Relaxed surfaces of Ni2LiSn2 (P-3m1)

Miller indices refer to the conventional cell with roughly a = 4.3 Å, c = 5.0 Å. A slab's termination, or an adsorbate's site, needn't be the most stable one. Unless it was free, the lattice is the bulk crystal's, which may come from another functional.

A (10-10) slab (4 Li, 8 Ni and 8 Sn atoms), relaxed in RPBE:
20
Lattice="6.8075 0 0 1.1096 6.7165 0 0 0 21.9078" pbc="T T F"
Li 0.316 0.268 7.151
Sn 3.975 0.556 8.273
Sn 1.197 3.831 8.273
Ni 5.999 2.136 8.619
Ni 3.085 5.57 8.619
Ni 7.254 6.154 9.461
Ni 3.287 2.789 9.609
Sn 5.228 4.435 9.617
Sn 1.286 1.091 9.845
Li 5.381 1.682 10.954
Li 2.536 5.035 10.954
Sn 6.632 5.626 12.063
Sn 2.689 2.281 12.291
Ni 4.63 3.928 12.299
Ni 0.663 0.563 12.447
Ni 4.832 1.146 13.288
Ni 1.919 4.581 13.288
Sn 6.72 2.885 13.634
Sn 3.942 6.16 13.634
Li 7.601 6.448 14.757

A (10-10) slab with H added as an adsorbate (1 H, 4 Li, 8 Ni and 8 Sn atoms), relaxed in RPBE with the first 11 atoms held:
21
Lattice="6.8075 0 0 1.1096 6.7165 0 0 0 21.9078" pbc="T T F"
Li 0.316 0.268 5.901
Sn 3.975 0.556 7.023
Sn 1.197 3.831 7.023
Ni 5.999 2.136 7.369
Ni 3.085 5.57 7.369
Ni 7.254 6.154 8.211
Ni 3.287 2.789 8.359
Sn 5.228 4.435 8.367
Sn 1.286 1.091 8.595
Li 5.381 1.682 9.704
Li 2.536 5.035 9.704
Sn 6.646 5.628 10.791
Sn 2.692 2.3 11.034
Ni 4.636 3.937 11.04
Ni 0.667 0.57 11.157
Ni 4.805 1.118 12.018
Ni 1.863 4.55 12.211
Sn 6.69 2.832 12.26
Sn 3.922 6.144 12.341
Li 7.635 6.463 13.531
H 1.329 4.613 13.661

A (10-10) slab with H added as an adsorbate (1 H, 4 Li, 8 Ni and 8 Sn atoms), relaxed in RPBE with the first 11 atoms held:
21
Lattice="6.8075 0 0 1.1096 6.7165 0 0 0 21.9078" pbc="T T F"
Li 0.316 0.268 5.901
Sn 3.975 0.556 7.023
Sn 1.197 3.831 7.023
Ni 5.999 2.136 7.369
Ni 3.085 5.57 7.369
Ni 7.254 6.154 8.211
Ni 3.287 2.789 8.359
Sn 5.228 4.435 8.367
Sn 1.286 1.091 8.595
Li 5.381 1.682 9.704
Li 2.536 5.035 9.704
Sn 6.612 5.654 10.847
Sn 2.673 2.328 10.926
Ni 0.661 0.585 11.201
Ni 4.65 3.905 11.266
Ni 1.934 4.644 12.036
Ni 4.836 1.319 12.064
Sn 3.949 6.247 12.388
Sn 6.887 2.869 12.488
H 4.514 2.858 12.553
Li 7.601 6.513 13.5

A (10-10) slab with OH added as an adsorbate (1 H, 4 Li, 8 Ni, 1 O and 8 Sn atoms), relaxed in RPBE with the first 11 atoms held:
22
Lattice="6.8075 0 0 1.1096 6.7165 0 0 0 21.9078" pbc="T T F"
Li 0.316 0.268 5.901
Sn 3.975 0.556 7.023
Sn 1.197 3.831 7.023
Ni 5.999 2.136 7.369
Ni 3.085 5.57 7.369
Ni 7.254 6.154 8.211
Ni 3.287 2.789 8.359
Sn 5.228 4.435 8.367
Sn 1.286 1.091 8.595
Li 5.381 1.682 9.704
Li 2.536 5.035 9.704
Sn 6.645 5.679 10.808
Sn 2.769 2.262 11.038
Ni 4.647 3.975 11.022
Ni 0.684 0.579 11.159
Ni 1.92 4.558 11.995
Sn 6.741 2.899 12.228
Ni 4.794 1.082 12.312
Sn 3.87 6.138 12.288
Li 7.758 6.359 13.721
O 5.328 0.745 14.21
H 4.539 0.628 14.755

A (10-10) slab with OH added as an adsorbate (1 H, 4 Li, 8 Ni, 1 O and 8 Sn atoms), relaxed in RPBE with the first 11 atoms held:
22
Lattice="6.8075 0 0 1.1096 6.7165 0 0 0 21.9078" pbc="T T F"
Li 0.316 0.268 5.901
Sn 3.975 0.556 7.023
Sn 1.197 3.831 7.023
Ni 5.999 2.136 7.369
Ni 3.085 5.57 7.369
Ni 7.254 6.154 8.211
Ni 3.287 2.789 8.359
Sn 5.228 4.435 8.367
Sn 1.286 1.091 8.595
Li 5.381 1.682 9.704
Li 2.536 5.035 9.704
Sn 6.618 5.658 10.843
Sn 2.679 2.316 11.04
Ni 4.642 3.929 11.126
Ni 0.666 0.55 11.187
Ni 4.795 1.162 11.966
Ni 1.882 4.619 12.033
Sn 3.923 6.177 12.334
Sn 6.737 2.853 12.364
Li 6.791 0.204 13.791
O 6.834 1.938 14.405
H 6.258 2.403 15.03

A (11-20) slab with H added as an adsorbate (1 H, 4 Li, 8 Ni and 8 Sn atoms), relaxed in RPBE with the first 10 atoms held:
21
Lattice="5.1912 0 0 0 7.6278 0 0 0 20.8859" pbc="T T F"
Li 0 0 5.722
Sn 1.804 2.507 5.764
Sn 3.387 5.121 5.764
Ni 4.436 2.698 6.102
Ni 0.755 4.93 6.102
Ni 0.867 1.261 7.985
Ni 4.324 6.367 7.985
Sn 3.499 1.301 8.092
Sn 1.692 6.326 8.092
Li 0 3.814 8.218
Li 0 0 10.178
Sn 1.649 2.522 10.284
Sn 3.543 5.106 10.284
Ni 4.293 2.52 10.426
Ni 0.898 5.108 10.426
Ni 0.674 1.091 12.347
Ni 4.517 6.537 12.347
Sn 3.285 1.403 12.633
Sn 1.906 6.225 12.633
Li 0 3.814 12.669
H 0 0 13.387

A (11-20) slab with H added as an adsorbate (1 H, 4 Li, 8 Ni and 8 Sn atoms), relaxed in RPBE with the first 10 atoms held:
21
Lattice="5.1912 0 0 0 7.6278 0 0 0 20.8859" pbc="T T F"
Li 0 0 5.722
Sn 1.804 2.507 5.764
Sn 3.387 5.121 5.764
Ni 4.436 2.698 6.102
Ni 0.755 4.93 6.102
Ni 0.867 1.261 7.985
Ni 4.324 6.367 7.985
Sn 3.499 1.301 8.092
Sn 1.692 6.326 8.092
Li 0 3.814 8.218
Li 5.119 7.615 10.214
Sn 1.682 2.49 10.304
Sn 3.518 5.108 10.282
Ni 4.317 2.559 10.393
Ni 0.895 5.051 10.363
Ni 0.7 1.142 12.311
Sn 1.709 6.391 12.517
Ni 4.325 6.407 12.504
Sn 3.357 1.329 12.639
Li 5.077 3.876 12.72
H 3.915 5.261 13.437

A (11-20) slab with OH added as an adsorbate (1 H, 4 Li, 8 Ni, 1 O and 8 Sn atoms), relaxed in RPBE with the first 10 atoms held:
22
Lattice="5.1912 0 0 0 7.6278 0 0 0 20.8859" pbc="T T F"
Li 0 0 5.722
Sn 1.804 2.507 5.764
Sn 3.387 5.121 5.764
Ni 4.436 2.698 6.102
Ni 0.755 4.93 6.102
Ni 0.867 1.261 7.985
Ni 4.324 6.367 7.985
Sn 3.499 1.301 8.092
Sn 1.692 6.326 8.092
Li 0 3.814 8.218
Li 0.012 7.591 10.117
Sn 1.689 2.546 10.299
Sn 3.511 5.108 10.292
Ni 4.334 2.55 10.37
Ni 0.878 5.07 10.468
Ni 0.841 0.937 12.142
Ni 4.506 6.435 12.292
Sn 3.446 1.169 12.445
Sn 1.86 6.176 12.739
Li 4.719 3.878 13.03
O 3.772 2.627 14.017
H 3.031 2.71 14.636

A (11-20) slab with OH added as an adsorbate (1 H, 4 Li, 8 Ni, 1 O and 8 Sn atoms), relaxed in RPBE with the first 10 atoms held:
22
Lattice="5.1912 0 0 0 7.6278 0 0 0 20.8859" pbc="T T F"
Li 0 0 5.722
Sn 1.804 2.507 5.764
Sn 3.387 5.121 5.764
Ni 4.436 2.698 6.102
Ni 0.755 4.93 6.102
Ni 0.867 1.261 7.985
Ni 4.324 6.367 7.985
Sn 3.499 1.301 8.092
Sn 1.692 6.326 8.092
Li 0 3.814 8.218
Li 5.06 7.615 10.227
Sn 1.69 2.498 10.282
Ni 0.889 5.056 10.336
Sn 3.526 5.101 10.303
Ni 4.325 2.583 10.425
Ni 0.7 1.192 12.283
Sn 1.706 6.471 12.386
Ni 4.283 6.501 12.472
Sn 3.358 1.38 12.669
Li 0.042 3.766 12.87
O 0.205 5.289 13.861
H 0.119 5.624 14.765

A (11-20) slab (4 Li, 8 Ni and 8 Sn atoms), relaxed in RPBE with the first 10 atoms held:
20
Lattice="5.1912 0 0 0 7.6278 0 0 0 20.8859" pbc="T T F"
Li 0 0 5.722
Sn 1.804 2.507 5.764
Sn 3.387 5.121 5.764
Ni 4.436 2.698 6.102
Ni 0.755 4.93 6.102
Ni 0.867 1.261 7.985
Ni 4.324 6.367 7.985
Sn 3.499 1.301 8.092
Sn 1.692 6.326 8.092
Li 0 3.814 8.218
Li 0.004 0.001 10.174
Sn 1.697 2.511 10.308
Sn 3.515 5.115 10.293
Ni 4.332 2.55 10.395
Ni 0.883 5.071 10.405
Ni 0.773 1.11 12.3
Ni 4.452 6.509 12.289
Sn 3.405 1.3 12.618
Sn 1.82 6.319 12.618
Li 5.162 3.82 12.669
